Relaxed surfaces of Ca3Al2Li2Mg2N6 (P21/c)

Miller indices refer to the conventional cell with roughly a = 5.8 Å, b = 10.3 Å, c = 6.0 Å, beta = 90.6°. A slab's termination, or an adsorbate's site, needn't be the most stable one. Unless it was free, the lattice is the bulk crystal's, which may come from another functional.

A (10-2) slab (16 Al, 24 Ca, 16 Li, 16 Mg and 48 N atoms), relaxed in r2SCAN+rVV10:
120
Lattice="10.239 0 0 0 13.0883 0 0 0 24.7478" pbc="T T F"
Li 8.464 5.016 7.504
Li 6.894 11.56 7.504
Mg 1.812 5.015 7.74
Mg 3.307 11.559 7.74
Al 5.07 5.02 7.921
Al 0.05 11.564 7.921
N 6.67 5.937 8.122
N 3.517 6.015 8.135
N 8.689 12.481 8.122
N 1.602 12.559 8.135
Ca 10.215 1.366 8.158
Ca 5.143 7.91 8.158
Ca 6.891 1.235 8.331
Ca 3.397 1.555 8.27
Ca 8.467 7.779 8.331
Ca 1.722 8.099 8.27
N 0.031 5.893 8.369
N 5.088 12.437 8.369
N 5.127 3.253 8.521
N 10.232 9.797 8.521
N 1.554 3.18 8.646
N 3.566 9.724 8.646
N 8.636 3.071 8.689
N 6.723 9.616 8.689
Mg 6.978 4.127 9.241
Al 10.137 4.082 9.155
Al 5.221 10.626 9.155
Mg 8.381 10.671 9.241
Li 3.404 4.034 9.36
Li 1.715 10.578 9.36
Li 6.776 6.444 10.136
Li 8.582 12.988 10.136
Al 0.06 6.392 10.24
Mg 3.335 6.356 10.238
Mg 1.784 12.9 10.238
Al 5.059 12.936 10.24
N 3.509 0.839 10.748
N 6.674 0.767 10.725
N 8.685 7.311 10.725
N 1.611 7.383 10.748
Ca 5.121 2.644 11.028
Ca 1.727 2.745 11.019
N 10.201 4.583 11.025
Ca 10.238 9.188 11.028
Ca 3.392 9.29 11.019
N 5.157 11.127 11.025
N 0.05 0.706 11.064
Ca 8.493 2.452 11.081
N 5.07 7.25 11.064
Ca 6.866 8.997 11.081
N 3.559 4.533 11.312
N 6.738 4.459 11.317
N 8.621 11.003 11.317
N 1.561 11.077 11.312
Al 5.186 5.441 11.798
Mg 8.447 5.51 11.835
Al 10.172 11.985 11.798
Mg 6.911 12.054 11.835
Li 1.667 5.382 11.882
Li 3.453 11.926 11.882
Mg 3.328 1.085 12.912
Al 0.067 1.155 12.95
Li 6.786 1.214 12.865
Mg 1.792 7.629 12.912
Al 5.053 7.699 12.95
Li 8.572 7.758 12.865
N 1.618 2.137 13.431
N 8.678 2.062 13.435
N 6.68 8.607 13.435
N 3.501 8.681 13.431
N 5.082 2.012 13.723
Ca 6.847 3.85 13.729
Ca 0.001 3.951 13.72
Ca 3.373 4.143 13.667
N 5.169 5.889 13.683
N 0.038 8.556 13.723
Ca 8.512 10.394 13.729
Ca 5.118 10.495 13.72
Ca 1.746 10.687 13.667
N 10.189 12.433 13.683
N 1.554 5.828 14.023
N 8.628 5.756 13.999
N 6.73 12.301 13.999
N 3.565 12.372 14.023
Al 5.18 0.203 14.508
Mg 8.455 0.239 14.51
Al 10.179 6.747 14.508
Mg 6.904 6.783 14.51
Li 1.657 0.152 14.611
Li 3.463 6.696 14.611
Li 8.524 2.561 15.388
Li 6.835 9.105 15.388
Mg 1.858 2.468 15.506
Mg 3.261 9.012 15.506
Al 5.018 2.513 15.592
Al 0.102 9.057 15.592
N 6.673 3.415 16.102
N 3.516 3.524 16.058
N 8.685 9.959 16.102
N 1.603 10.068 16.058
N 0.007 3.343 16.227
N 5.112 9.887 16.227
N 5.151 0.702 16.379
Ca 1.772 5.361 16.417
N 10.208 7.247 16.379
Ca 3.348 11.905 16.417
Ca 8.517 5.04 16.478
Ca 6.842 11.584 16.478
N 8.637 0.581 16.613
N 1.55 0.658 16.626
Ca 5.096 5.229 16.59
N 6.722 7.125 16.613
N 3.569 7.202 16.626
Ca 0.024 11.773 16.59
Al 10.189 1.576 16.827
Al 5.169 8.12 16.827
Mg 6.932 1.58 17.008
Mg 8.427 8.124 17.008
Li 3.345 1.579 17.244
Li 1.775 8.123 17.244

A (100) slab (8 Al, 12 Ca, 8 Li, 8 Mg and 24 N atoms), relaxed in r2SCAN+rVV10:
60
Lattice="5.9511 0 0 0 10.239 0 0 0 26.752" pbc="T T F"
Ca 2.79 0.286 7.78
Ca 3.249 6.8 7.969
Ca 0.096 8.404 8.037
Li 5.808 5.361 8.752
N 3.995 8.85 8.882
N 1.278 6.743 9.023
N 0.854 0.025 9.216
N 3.796 1.587 9.185
N 0.839 3.718 9.265
N 3.874 5.139 9.308
Mg 4.817 3.286 9.47
Al 4.908 0.197 9.649
Mg 1.804 2.022 9.737
Al 2.028 5.026 9.691
Li 2.09 8.622 9.696
Mg 0.883 6.906 11.141
Mg 4.029 8.359 11.082
Li 3.814 1.731 11.236
Al 4.043 5.252 11.219
Al 0.994 10.191 11.198
Li 0.711 3.665 11.267
N 2.12 5.238 11.643
N 5.055 10.178 11.566
N 1.796 1.564 11.815
N 1.938 8.638 11.754
N 4.771 3.603 11.86
N 4.912 6.753 11.988
Ca 2.985 0.011 13.243
Ca 5.833 1.792 13.237
Ca 2.809 3.382 13.185
Ca 5.793 5.131 13.509
Ca 2.944 6.911 13.515
Ca 0.017 8.501 13.567
N 3.865 1.633 14.764
N 1.031 6.683 14.937
N 4.006 8.722 14.892
N 0.888 3.518 14.998
N 0.707 0.118 15.109
N 3.722 5.059 15.186
Al 4.734 0.132 15.533
Li 4.963 6.85 15.516
Li 2.115 8.784 15.485
Mg 1.943 1.786 15.611
Al 1.832 5.071 15.554
Mg 4.749 3.24 15.67
Mg 1.023 7.142 17.015
Li 0.736 3.502 17.056
Al 3.869 5.317 17.103
Al 0.799 10.145 17.061
Mg 3.961 8.406 17.282
N 4.903 0.019 17.444
N 1.972 5.145 17.536
N 1.987 8.837 17.487
N 4.981 6.706 17.567
N 1.549 1.623 17.729
N 4.782 3.73 17.87
Li 2.969 0.241 18
Ca 2.731 3.285 18.715
Ca 5.529 1.68 18.783
Ca 0.037 5.406 18.972

A (10-1) slab (12 Al, 18 Ca, 12 Li, 12 Mg and 36 N atoms), relaxed in r2SCAN+rVV10 with the first 37 atoms held:
90
Lattice="8.3032 0 0 0 10.239 0 0 0 27.5654" pbc="T T F"
Al 1.199 5.185 11.541
Mg 1.121 8.438 11.545
Li 1.206 1.663 11.647
Ca 3.974 1.758 11.637
Ca 4.091 5.119 11.714
Ca 4.208 8.481 11.792
Li 6.977 8.576 11.782
Mg 7.062 1.8 11.884
Al 6.984 5.054 11.888
N 5.891 3.508 12.074
N 5.943 6.666 12.062
N 5.911 0.049 12.352
N 0.166 5.169 13.179
N 0.134 1.547 13.468
N 0.186 8.628 13.456
Mg 7.318 6.92 13.647
Al 7.396 10.174 13.643
Ca 1.868 3.361 13.739
Li 7.403 3.456 13.749
Ca 1.985 0 13.816
Li 4.871 6.783 13.884
Ca 2.103 6.878 13.894
Al 4.878 0.065 13.99
Mg 4.956 3.319 13.986
N 3.785 1.611 14.177
N 3.837 8.692 14.164
N 3.805 5.07 14.454
N 6.363 10.189 15.281
N 6.331 3.573 15.571
N 6.383 6.731 15.558
Al 5.29 5.185 15.745
Mg 5.212 8.438 15.749
Ca 8.066 1.758 15.841
Li 5.297 1.663 15.851
Ca 8.183 5.119 15.919
Ca 8.3 8.481 15.996
Li 2.765 8.576 15.986
Ca 0.317 5.06 7.606
Ca 0.658 8.524 7.553
Li 3.45 8.533 7.611
Mg 2.805 1.795 7.822
N 2.001 6.647 7.845
N 1.981 3.617 7.966
Al 3.054 5.096 7.966
N 2.011 10.184 8.159
N 4.442 5.198 9.145
N 4.329 1.571 9.284
N 4.465 8.63 9.368
Ca 6.032 3.343 9.53
Mg 3.232 7.005 9.546
Al 3.365 10.148 9.492
Ca 6.212 0.014 9.596
Li 3.318 3.429 9.64
Ca 6.198 6.893 9.648
Al 0.819 0.109 9.719
Li 0.738 6.805 9.739
Mg 0.854 3.24 9.78
N 8.115 8.672 9.756
N 7.992 1.588 9.993
N 8.006 5.056 10.133
N 2.258 10.191 11.059
N 2.222 3.576 11.338
N 2.242 6.736 11.328
N 1.623 3.513 16.136
Al 2.773 5.026 16.143
Mg 2.87 1.871 16.22
N 1.745 6.672 16.219
N 1.716 0.053 16.515
N 4.27 5.23 17.386
N 4.295 8.626 17.587
N 4.242 1.473 17.798
Mg 3.146 6.987 17.887
Al 3.186 10.097 17.888
Mg 0.789 3.267 18.03
Ca 5.968 3.359 17.962
Li 0.657 6.769 17.963
Al 0.631 0.108 18.136
Ca 6.084 10.209 18.06
N 7.812 1.617 18.214
Ca 6.197 6.854 18.165
N 7.956 8.677 18.32
N 7.798 5.059 18.428
Li 3.177 4.843 19.157
N 2.015 0.024 19.412
N 1.95 6.561 19.525
Al 0.852 5.128 19.7
Mg 1.226 8.408 19.76
Ca 3.233 1.863 19.904
N 1.722 3.522 19.856
Li 0.444 1.887 20.012
